Relaxed point defects in Dy2Cu2NiSi5 (P4mm)

Each is one defect in a periodic cell, named by the atoms that it adds and removes. Nearby atoms may have rearranged, and its site needn't be the most stable one. Unless it was free, the lattice is the bulk crystal's, which may come from another functional.

One interstitial H atom (Cu4Dy4HNi2Si10), relaxed in r2SCAN with the lattice free:
21
Lattice="-4.0406 -4.0675 0.0004 0 -4.0682 9.5853 0 16.2715 -19.1715" pbc="T T T"
Cu -2.026 12.242 -16.769
Ni -4.039 8.152 -13.094
Si -2.02 10.153 -10.712
Dy -4.039 8.113 -9.722
Si -2.033 6.136 -8.412
Cu -2.011 4.106 -7.183
Cu -4.039 6.047 -7.21
H -4.039 2.4 -5.75
Si -4.039 4.107 -5.823
Dy -2.01 6.07 -4.875
Ni -4.039 0.005 -3.525
Si -4.039 2.04 -2.514
Si -2.017 4.047 -2.502
Si -2.017 2.017 -1.127
Dy -4.039 -0.007 -0.099
Si -2.005 -2 1.173
Cu -4.039 -2.25 2.276
Si -4.039 -4.197 3.755
Dy -2.027 -2.066 4.71
Si -4.039 -6.091 7.074
Si -2.02 -4.089 7.083
